Relaxed structures from a DFT study of these cases:
- MoCl5 adsorbed on a full inhibitor layer of butyltrihydroxysilane (bound by Si(nBu)(OH)3 → SiC4H11O3* + ½ H2; 5.6 per nm²) on bare TiN(100)
- the reaction MoCl5 → MoCl4* + Cl* at a full inhibitor layer of butyltrihydroxysilane (bound by Si(nBu)(OH)3 → SiC4H11O3* + ½ H2; 5.6 per nm²) on bare TiN(100)
- the reaction [C4H10O3Si]H* + MoCl5 → [C4H10O3Si]MoCl4* + HCl at a full inhibitor layer of butyltrihydroxysilane (bound by Si(nBu)(OH)3 → SiC4H11O3* + ½ H2; 5.6 per nm²) on bare TiN(100)
- MoCl5 adsorbed on a full inhibitor layer of butyltrihydroxysilane (bound by Si(nBu)(OH)3 → SiC4H11O3* + ½ H2; 5.6 per nm²), less one molecule per cell, on bare TiN(100)
- the reaction MoCl5 → MoCl4* + Cl* at a full inhibitor layer of butyltrihydroxysilane (bound by Si(nBu)(OH)3 → SiC4H11O3* + ½ H2; 5.6 per nm²), less one molecule per cell, on bare TiN(100)
- the reaction [C4H10O3Si]H* + MoCl5 → [C4H10O3Si]MoCl4* + HCl at a full inhibitor layer of butyltrihydroxysilane (bound by Si(nBu)(OH)3 → SiC4H11O3* + ½ H2; 5.6 per nm²), less one molecule per cell, on bare TiN(100)

They can include metastable forms and reference structures, such as a clean host or a free molecule. Learned potentials proposed many of the starting structures, and made any amorphous part.

A slab (C40Cl5H110MoN80O30Si10Ti80, net moment 1.5 μB), relaxed in r2SCAN+rVV10 with the first 80 atoms held:
356
Lattice="13.3585 0 0 0 13.3585 0 0 0 32.5" pbc="T T F"
N 0 0 6
N 6.679 0 6
Ti 4.676 0.668 6
Ti 11.355 0.668 6
N 2.672 1.336 6
N 9.351 1.336 6
Ti 0.668 2.004 6
Ti 7.347 2.004 6
N 5.343 2.672 6
N 12.023 2.672 6
Ti 3.34 3.34 6
Ti 10.019 3.34 6
N 1.336 4.008 6
N 8.015 4.008 6
Ti 6.011 4.676 6
Ti 12.691 4.676 6
N 4.008 5.343 6
N 10.687 5.343 6
Ti 2.004 6.011 6
Ti 8.683 6.011 6
N 0 6.679 6
N 6.679 6.679 6
Ti 4.676 7.347 6
Ti 11.355 7.347 6
N 2.672 8.015 6
N 9.351 8.015 6
Ti 0.668 8.683 6
Ti 7.347 8.683 6
N 5.343 9.351 6
N 12.023 9.351 6
Ti 3.34 10.019 6
Ti 10.019 10.019 6
N 1.336 10.687 6
N 8.015 10.687 6
Ti 6.011 11.355 6
Ti 12.691 11.355 6
N 4.008 12.023 6
N 10.687 12.023 6
Ti 2.004 12.691 6
Ti 8.683 12.691 6
Ti 0 0 8.112
Ti 6.679 0 8.112
N 4.676 0.668 8.112
N 11.355 0.668 8.112
Ti 2.672 1.336 8.112
Ti 9.351 1.336 8.112
N 0.668 2.004 8.112
N 7.347 2.004 8.112
Ti 5.343 2.672 8.112
Ti 12.023 2.672 8.112
N 3.34 3.34 8.112
N 10.019 3.34 8.112
Ti 1.336 4.008 8.112
Ti 8.015 4.008 8.112
N 6.011 4.676 8.112
N 12.691 4.676 8.112
Ti 4.008 5.343 8.112
Ti 10.687 5.343 8.112
N 2.004 6.011 8.112
N 8.683 6.011 8.112
Ti 0 6.679 8.112
Ti 6.679 6.679 8.112
N 4.676 7.347 8.112
N 11.355 7.347 8.112
Ti 2.672 8.015 8.112
Ti 9.351 8.015 8.112
N 0.668 8.683 8.112
N 7.347 8.683 8.112
Ti 5.343 9.351 8.112
Ti 12.023 9.351 8.112
N 3.34 10.019 8.112
N 10.019 10.019 8.112
Ti 1.336 10.687 8.112
Ti 8.015 10.687 8.112
N 6.011 11.355 8.112
N 12.691 11.355 8.112
Ti 4.008 12.023 8.112
Ti 10.687 12.023 8.112
N 2.004 12.691 8.112
N 8.683 12.691 8.112
N 0.002 0.001 10.243
Ti 4.675 0.671 10.233
Ti 11.356 0.666 10.218
N 9.353 1.337 10.243
Ti 0.667 2.007 10.233
Ti 7.349 2.002 10.218
N 5.345 2.673 10.244
Ti 3.342 3.338 10.218
Ti 10.018 3.342 10.233
N 1.338 4.009 10.243
Ti 6.011 4.679 10.234
Ti 12.693 4.674 10.217
N 10.689 5.345 10.242
Ti 2.004 6.014 10.233
Ti 8.684 6.01 10.218
N 6.681 6.681 10.244
Ti 4.678 7.346 10.218
Ti 11.354 7.351 10.233
N 2.674 8.016 10.244
Ti 0.67 8.682 10.218
Ti 7.347 8.686 10.234
N 12.025 9.352 10.244
Ti 3.34 10.022 10.233
Ti 10.021 10.017 10.218
N 8.017 10.688 10.244
Ti 6.013 11.353 10.218
Ti 12.69 11.358 10.233
N 4.01 12.024 10.244
Ti 2.006 12.689 10.217
Ti 8.682 12.693 10.234
N 6.679 0 10.264
N 2.671 1.336 10.263
N 12.022 2.672 10.263
N 8.014 4.008 10.263
N 4.007 5.344 10.263
N 0 6.679 10.263
N 9.351 8.015 10.263
N 5.343 9.351 10.264
N 1.336 10.687 10.262
N 10.686 12.023 10.263
Ti 0.001 0.003 12.327
N 4.669 0.681 12.321
N 11.362 0.656 12.274
Ti 9.351 1.338 12.327
N 0.661 2.016 12.32
N 7.354 1.991 12.275
Ti 5.344 2.675 12.328
N 3.347 3.328 12.274
N 10.011 3.352 12.32
Ti 1.337 4.01 12.328
N 6.004 4.688 12.321
N 12.698 4.662 12.273
Ti 10.686 5.346 12.325
N 1.997 6.024 12.32
N 8.69 6 12.274
Ti 6.681 6.683 12.329
N 4.683 7.335 12.275
N 11.348 7.36 12.32
Ti 2.672 8.018 12.328
N 0.676 8.671 12.275
N 7.341 8.696 12.321
Ti 12.024 9.354 12.329
N 3.333 10.031 12.32
N 10.027 10.007 12.275
Ti 8.016 10.69 12.329
N 6.019 11.343 12.275
N 12.684 11.367 12.32
Ti 4.009 12.026 12.328
N 2.011 12.679 12.273
N 8.676 12.703 12.32
Ti 6.683 0.003 12.432
Ti 2.676 1.338 12.43
Ti 12.027 2.674 12.43
Ti 8.018 4.01 12.428
Ti 4.012 5.347 12.431
Ti 0.004 6.681 12.429
Ti 9.356 8.018 12.431
Ti 5.348 9.354 12.432
Ti 1.341 10.691 12.428
Ti 10.691 12.025 12.432
O 0.175 0.071 14.405
O 2.53 1.252 14.38
O 9.523 1.401 14.405
O 11.878 2.586 14.379
O 5.515 2.742 14.409
O 7.868 3.925 14.379
O 1.512 4.075 14.406
O 3.866 5.261 14.382
O 10.855 5.408 14.399
O 13.216 6.586 14.377
O 6.858 6.749 14.411
O 9.209 7.933 14.381
O 2.847 8.083 14.408
O 5.202 9.266 14.381
O 12.203 9.42 14.41
O 1.197 10.614 14.374
O 8.192 10.755 14.409
O 10.544 11.939 14.381
O 4.181 12.093 14.408
O 6.535 13.274 14.383
H 10.457 4.633 14.947
H 9.126 0.627 14.953
H 5.12 1.967 14.956
H 1.114 3.3 14.954
H 6.459 5.977 14.958
H 2.449 7.309 14.955
H 11.811 8.642 14.956
H 7.794 9.982 14.957
H 3.785 11.317 14.954
H 13.135 12.656 14.954
H 3.681 1.052 15.231
H 13.031 2.385 15.227
H 9.017 3.72 15.218
H 5.017 5.063 15.233
H 1.008 6.391 15.228
H 10.365 7.725 15.224
H 6.355 9.067 15.233
H 2.348 10.404 15.228
H 11.696 11.741 15.23
H 7.687 13.072 15.23
Si 1.282 0.872 15.343
Si 10.628 2.207 15.342
Si 6.621 3.546 15.346
Si 2.617 4.879 15.345
Si 11.966 6.203 15.338
Si 7.963 7.554 15.348
Si 3.954 8.886 15.346
Si 13.31 10.232 15.34
Si 9.297 11.559 15.348
Si 5.286 12.895 15.347
O 4.548 0.94 15.77
O 0.54 2.276 15.765
O 9.885 3.61 15.757
O 5.883 4.95 15.772
O 1.874 6.281 15.768
O 11.232 7.608 15.761
O 7.221 8.956 15.772
O 3.213 10.29 15.767
O 12.564 11.631 15.767
O 8.554 12.961 15.769
H 0.791 8.308 16.546
H 11.419 0.273 16.588
H 7.406 1.607 16.587
H 3.394 2.939 16.592
H 12.757 4.251 16.554
H 8.757 5.621 16.6
H 4.75 6.951 16.585
H 10.061 9.615 16.6
H 6.063 10.952 16.591
H 2.046 12.289 16.604
C 12.468 5.267 16.846
C 0.474 9.314 16.848
C 11.134 1.295 16.864
C 7.131 2.631 16.866
C 3.123 3.965 16.866
C 8.477 6.646 16.871
C 4.463 7.971 16.866
C 9.804 10.646 16.871
C 5.787 11.976 16.869
C 1.783 13.32 16.868
H 2.73 0.414 17.183
H 12.071 1.761 17.189
H 8.073 3.09 17.186
H 4.067 4.422 17.184
H 0.044 5.732 17.18
H 9.418 7.113 17.186
H 5.4 8.438 17.191
H 1.392 9.797 17.2
H 10.755 11.092 17.184
H 6.728 12.433 17.195
H 11.898 8.809 17.702
H 9.226 0.81 17.787
H 5.222 2.163 17.795
H 1.218 3.494 17.801
H 10.576 4.723 17.765
H 6.578 6.166 17.816
H 2.557 7.48 17.787
H 7.901 10.192 17.817
H 3.871 11.509 17.786
H 13.238 12.861 17.811
C 11.509 5.216 18.043
C 12.858 9.215 18.026
C 10.179 1.263 18.066
C 6.181 2.608 18.07
C 2.172 3.953 18.07
C 7.532 6.629 18.08
C 3.509 7.934 18.068
C 8.858 10.65 18.079
C 4.828 11.952 18.068
C 0.831 13.33 18.071
H 0.602 1.009 18.345
H 11.244 6.236 18.338
H 9.957 2.29 18.381
H 5.968 3.636 18.388
H 1.95 4.983 18.372
H 7.307 7.659 18.382
H 3.284 8.957 18.389
H 12.655 10.217 18.423
H 8.64 11.685 18.369
H 4.614 12.98 18.384
H 0.367 7.373 18.699
H 7.023 0.816 18.895
H 3.031 2.183 18.922
H 12.426 3.482 18.907
H 8.404 4.864 18.931
H 4.367 6.147 18.886
H 5.667 10.16 18.896
H 11.04 12.84 18.893
H 9.721 8.891 18.95
H 1.682 11.585 18.985
C 0.062 8.334 19.134
C 10.785 0.493 19.234
C 6.782 1.831 19.237
C 2.779 3.2 19.249
C 12.133 4.49 19.23
C 4.113 7.158 19.234
C 5.42 11.174 19.238
C 8.149 5.882 19.257
C 9.462 9.91 19.268
C 1.435 12.616 19.274
H 11.736 0.959 19.513
H 7.739 2.285 19.514
H 3.731 3.67 19.52
H 13.064 4.996 19.509
H 9.101 6.355 19.523
H 5.064 7.621 19.517
H 0.977 8.786 19.533
H 10.41 10.385 19.548
H 6.375 11.629 19.523
H 2.391 13.09 19.525
H 11.516 7.624 19.908
H 4.927 1.274 20.22
H 0.929 2.64 20.237
H 10.293 3.872 20.205
H 2.253 6.587 20.206
H 7.608 9.346 20.247
H 3.558 10.61 20.211
H 8.932 13.284 20.213
H 6.307 5.32 20.262
C 12.438 8.093 20.261
H 12.955 12.068 20.301
C 11.225 4.39 20.447
C 9.885 0.403 20.457
C 5.879 1.755 20.459
C 1.875 3.133 20.471
C 7.256 5.816 20.486
C 3.204 7.069 20.451
C 8.55 9.849 20.483
C 4.509 11.093 20.454
C 0.531 12.6 20.496
H 12.152 9.036 20.734
H 0.274 0.256 20.812
H 5.657 2.751 20.849
H 10.967 5.378 20.836
H 8.311 10.852 20.846
H 4.28 12.087 20.845
H 9.664 1.395 20.86
H 1.644 4.13 20.852
H 7.026 6.816 20.862
H 2.973 8.057 20.852
H 12.867 7.435 21.02
H 10.356 13.176 21.248
H 6.349 1.183 21.26
H 2.348 2.573 21.28
H 11.712 3.842 21.255
H 7.74 5.265 21.294
H 3.67 6.492 21.253
H 9.029 9.314 21.304
H 4.975 10.522 21.258
H 1.009 12.101 21.339
Cl 1.066 9.54 22.634
Cl 11.476 10.813 22.914
Cl 10.632 7.707 23.059
Mo 12.515 8.835 23.681
Cl 0.2 6.76 23.961
Cl 12.477 9.385 25.822

A slab (C40Cl5H110MoN80O30Si10Ti80, net moment 1.6 μB), relaxed in r2SCAN+rVV10 with the first 80 atoms held:
356
Lattice="13.3585 0 0 0 13.3585 0 0 0 32.5" pbc="T T F"
N 0 0 6
N 6.679 0 6
Ti 4.676 0.668 6
Ti 11.355 0.668 6
N 2.672 1.336 6
N 9.351 1.336 6
Ti 0.668 2.004 6
Ti 7.347 2.004 6
N 5.343 2.672 6
N 12.023 2.672 6
Ti 3.34 3.34 6
Ti 10.019 3.34 6
N 1.336 4.008 6
N 8.015 4.008 6
Ti 6.011 4.676 6
Ti 12.691 4.676 6
N 4.008 5.343 6
N 10.687 5.343 6
Ti 2.004 6.011 6
Ti 8.683 6.011 6
N 0 6.679 6
N 6.679 6.679 6
Ti 4.676 7.347 6
Ti 11.355 7.347 6
N 2.672 8.015 6
N 9.351 8.015 6
Ti 0.668 8.683 6
Ti 7.347 8.683 6
N 5.343 9.351 6
N 12.023 9.351 6
Ti 3.34 10.019 6
Ti 10.019 10.019 6
N 1.336 10.687 6
N 8.015 10.687 6
Ti 6.011 11.355 6
Ti 12.691 11.355 6
N 4.008 12.023 6
N 10.687 12.023 6
Ti 2.004 12.691 6
Ti 8.683 12.691 6
Ti 0 0 8.112
Ti 6.679 0 8.112
N 4.676 0.668 8.112
N 11.355 0.668 8.112
Ti 2.672 1.336 8.112
Ti 9.351 1.336 8.112
N 0.668 2.004 8.112
N 7.347 2.004 8.112
Ti 5.343 2.672 8.112
Ti 12.023 2.672 8.112
N 3.34 3.34 8.112
N 10.019 3.34 8.112
Ti 1.336 4.008 8.112
Ti 8.015 4.008 8.112
N 6.011 4.676 8.112
N 12.691 4.676 8.112
Ti 4.008 5.343 8.112
Ti 10.687 5.343 8.112
N 2.004 6.011 8.112
N 8.683 6.011 8.112
Ti 0 6.679 8.112
Ti 6.679 6.679 8.112
N 4.676 7.347 8.112
N 11.355 7.347 8.112
Ti 2.672 8.015 8.112
Ti 9.351 8.015 8.112
N 0.668 8.683 8.112
N 7.347 8.683 8.112
Ti 5.343 9.351 8.112
Ti 12.023 9.351 8.112
N 3.34 10.019 8.112
N 10.019 10.019 8.112
Ti 1.336 10.687 8.112
Ti 8.015 10.687 8.112
N 6.011 11.355 8.112
N 12.691 11.355 8.112
Ti 4.008 12.023 8.112
Ti 10.687 12.023 8.112
N 2.004 12.691 8.112
N 8.683 12.691 8.112
N 0.002 0.001 10.241
Ti 4.675 0.672 10.233
Ti 11.357 0.667 10.217
N 9.353 1.337 10.244
Ti 0.669 2.008 10.233
Ti 7.349 2.002 10.219
N 5.345 2.673 10.244
Ti 3.342 3.339 10.219
Ti 10.018 3.341 10.233
N 1.339 4.009 10.246
Ti 6.01 4.678 10.235
Ti 12.694 4.673 10.218
N 10.689 5.344 10.242
Ti 2.004 6.014 10.234
Ti 8.684 6.009 10.217
N 6.681 6.68 10.243
Ti 4.677 7.346 10.218
Ti 11.354 7.349 10.233
N 2.674 8.017 10.244
Ti 0.67 8.682 10.218
Ti 7.347 8.686 10.232
N 12.025 9.351 10.244
Ti 3.338 10.023 10.233
Ti 10.021 10.017 10.217
N 8.017 10.688 10.243
Ti 6.013 11.355 10.217
Ti 12.69 11.356 10.232
N 4.01 12.024 10.244
Ti 2.006 12.689 10.218
Ti 8.681 12.694 10.233
N 6.678 0.001 10.264
N 2.672 1.336 10.264
N 12.023 2.672 10.263
N 8.014 4.007 10.264
N 4.008 5.344 10.265
N 0 6.679 10.263
N 9.35 8.015 10.262
N 5.343 9.352 10.262
N 1.335 10.687 10.264
N 10.686 12.022 10.262
Ti -0.001 0.003 12.323
N 4.668 0.681 12.318
N 11.363 0.655 12.271
Ti 9.355 1.338 12.329
N 0.664 2.017 12.319
N 7.354 1.991 12.277
Ti 5.341 2.675 12.328
N 3.348 3.328 12.278
N 10.013 3.35 12.32
Ti 1.342 4.011 12.334
N 6.005 4.687 12.323
N 12.699 4.662 12.274
Ti 10.685 5.343 12.324
N 1.998 6.025 12.323
N 8.69 5.997 12.273
Ti 6.681 6.681 12.327
N 4.684 7.337 12.274
N 11.347 7.358 12.319
Ti 2.672 8.02 12.328
N 0.676 8.671 12.275
N 7.34 8.696 12.318
Ti 12.024 9.352 12.33
N 3.332 10.034 12.319
N 10.025 10.005 12.273
Ti 8.014 10.69 12.327
N 6.019 11.345 12.274
N 12.682 11.367 12.319
Ti 4.009 12.027 12.329
N 2.011 12.679 12.274
N 8.674 12.704 12.318
Ti 6.683 0.005 12.438
Ti 2.676 1.338 12.435
Ti 12.031 2.676 12.432
Ti 8.018 4.007 12.432
Ti 4.013 5.349 12.434
Ti 0.004 6.679 12.428
Ti 9.356 8.018 12.427
Ti 5.349 9.355 12.427
Ti 1.339 10.691 12.437
Ti 10.688 12.022 12.426
O 0.165 0.076 14.392
O 2.53 1.248 14.382
O 9.554 1.385 14.409
O 11.9 2.588 14.379
O 5.504 2.735 14.419
O 7.872 3.905 14.38
O 1.531 4.08 14.425
O 3.87 5.272 14.388
O 10.851 5.395 14.401
O 13.209 6.581 14.374
O 6.856 6.747 14.403
O 9.209 7.931 14.374
O 2.852 8.098 14.403
O 5.205 9.282 14.374
O 12.203 9.404 14.409
O 1.184 10.611 14.382
O 8.178 10.758 14.407
O 10.524 11.936 14.369
O 4.186 12.102 14.405
O 6.527 13.297 14.388
H 10.46 4.616 14.945
H 13.112 12.662 14.932
H 9.143 0.619 14.957
H 5.1 1.975 14.97
H 1.143 3.3 14.972
H 6.462 5.97 14.951
H 2.446 7.327 14.956
H 11.807 8.627 14.953
H 7.787 9.979 14.952
H 3.781 11.329 14.951
H 13.059 2.395 15.242
H 9.031 3.683 15.227
H 5.021 5.065 15.224
H 1.002 6.412 15.218
H 10.36 7.716 15.216
H 6.356 9.064 15.224
H 2.337 10.421 15.236
H 11.666 11.725 15.195
H 7.687 13.083 15.237
Si 1.281 0.86 15.34
H 3.668 1.045 15.271
Si 10.661 2.187 15.347
Si 6.622 3.538 15.346
Si 11.962 6.194 15.336
Si 7.963 7.549 15.34
Si 3.954 8.908 15.336
Si 9.286 11.555 15.349
Si 2.622 4.906 15.36
Si 13.295 10.225 15.351
Si 5.283 12.903 15.356
O 12.53 11.623 15.741
O 4.525 0.929 15.814
O 0.565 2.274 15.778
O 9.898 3.581 15.763
O 5.891 4.949 15.76
O 1.871 6.313 15.757
O 11.224 7.598 15.756
O 7.222 8.951 15.763
O 3.211 10.309 15.76
O 8.552 12.962 15.773
H 11.462 0.253 16.617
H 7.415 1.61 16.601
H 12.81 4.273 16.573
H 8.751 5.607 16.577
H 4.737 6.98 16.606
H 0.847 8.346 16.578
H 10.089 9.614 16.572
H 6.116 10.965 16.574
H 2.413 12.483 16.666
H 3.337 3.007 16.751
C 1.614 13.209 16.845
C 11.185 1.283 16.873
C 7.127 2.632 16.871
C 3.134 4.069 16.929
C 12.471 5.277 16.852
C 8.473 6.63 16.857
C 4.479 8.015 16.86
C 0.464 9.33 16.875
C 9.809 10.635 16.86
C 5.813 11.978 16.862
H 0.704 12.612 16.967
H 5.433 8.472 17.149
H 12.125 1.75 17.192
H 8.062 3.102 17.196
H 4.112 4.501 17.172
H 0.018 5.787 17.2
H 9.414 7.092 17.178
H 1.348 9.871 17.236
H 10.75 11.096 17.18
H 6.743 12.459 17.188
H 10.578 4.678 17.736
H 11.922 8.696 17.724
H 9.28 0.807 17.8
H 5.221 2.135 17.792
H 6.567 6.153 17.785
H 7.904 10.164 17.798
H 3.935 11.416 17.795
H 2.612 7.545 17.861
H 1.297 3.684 18.013
C 11.492 5.197 18.03
C 10.224 1.288 18.068
C 6.167 2.607 18.068
C 7.522 6.606 18.06
C 3.558 8.043 18.083
C 12.848 9.172 18.052
C 8.869 10.595 18.073
C 4.866 11.919 18.066
C 1.843 0.574 18.176
H 2.85 1.004 18.201
C 2.227 4.24 18.156
H 1.145 1.414 18.276
H 9.979 2.323 18.334
H 1.942 5.294 18.262
H 11.195 6.209 18.322
H 3.309 9.079 18.338
H 5.928 3.633 18.37
H 7.303 7.633 18.372
H 12.576 10.158 18.443
H 8.669 11.619 18.411
H 4.595 12.936 18.371
H 0.496 7.409 18.754
H 7.071 0.856 18.914
H 12.451 3.491 18.909
H 8.39 4.829 18.891
H 9.696 8.779 18.861
H 5.794 10.182 18.909
H 4.504 6.35 18.982
H 11.084 12.912 19.007
C 6.781 1.861 19.246
C 12.117 4.488 19.226
C 8.128 5.839 19.23
C 0.109 8.347 19.177
C 9.477 9.794 19.219
C 5.506 11.187 19.241
H 2.333 12.129 19.231
C 10.818 0.582 19.281
H 3.271 2.76 19.312
C 4.22 7.367 19.277
H 0.637 12.548 19.285
C 1.645 12.973 19.345
C 2.905 3.782 19.444
H 7.713 2.356 19.537
H 13.023 5.026 19.523
H 9.075 6.312 19.514
H 5.161 7.883 19.503
H 10.442 10.231 19.495
H 6.443 11.69 19.507
H 11.764 1.065 19.558
H 3.795 4.397 19.617
H 0.978 8.882 19.576
H 11.646 7.456 19.956
H 8.954 0.032 20.243
H 4.944 1.208 20.192
H 10.27 3.824 20.155
H 6.278 5.25 20.203
H 7.625 9.266 20.233
H 3.68 10.562 20.239
H 2.393 6.838 20.312
C 12.503 8.034 20.311
C 5.858 1.75 20.449
C 11.188 4.354 20.423
C 7.219 5.749 20.447
C 9.88 0.564 20.479
H 1.111 3.216 20.519
C 3.349 7.323 20.519
C 8.595 9.721 20.456
C 4.613 11.084 20.466
C 1.831 0.254 20.71
C 1.996 3.839 20.662
H 2.788 0.778 20.784
H 9.61 1.578 20.785
H 5.564 2.736 20.818
H 10.903 5.332 20.817
H 6.976 6.741 20.835
H 12.121 8.95 20.76
H 4.346 12.072 20.85
H 1.038 0.975 20.918
H 1.655 4.857 20.862
H 3.13 8.327 20.885
H 8.411 10.717 20.866
H 12.992 7.457 21.1
H 11.666 3.798 21.232
H 9.074 9.132 21.241
Cl 12.316 11.523 21.23
H 10.345 0.065 21.329
H 6.339 1.216 21.27
H 7.695 5.186 21.252
H 3.834 6.774 21.329
H 5.108 10.539 21.273
H 1.797 12.861 21.499
H 2.509 3.481 21.556
Cl 1.549 10.007 22.441
Mo 13.039 10.842 23.41
Cl 11.189 9.568 23.573
Cl 12.998 12.996 24.043
Cl 0.414 10.152 25.493
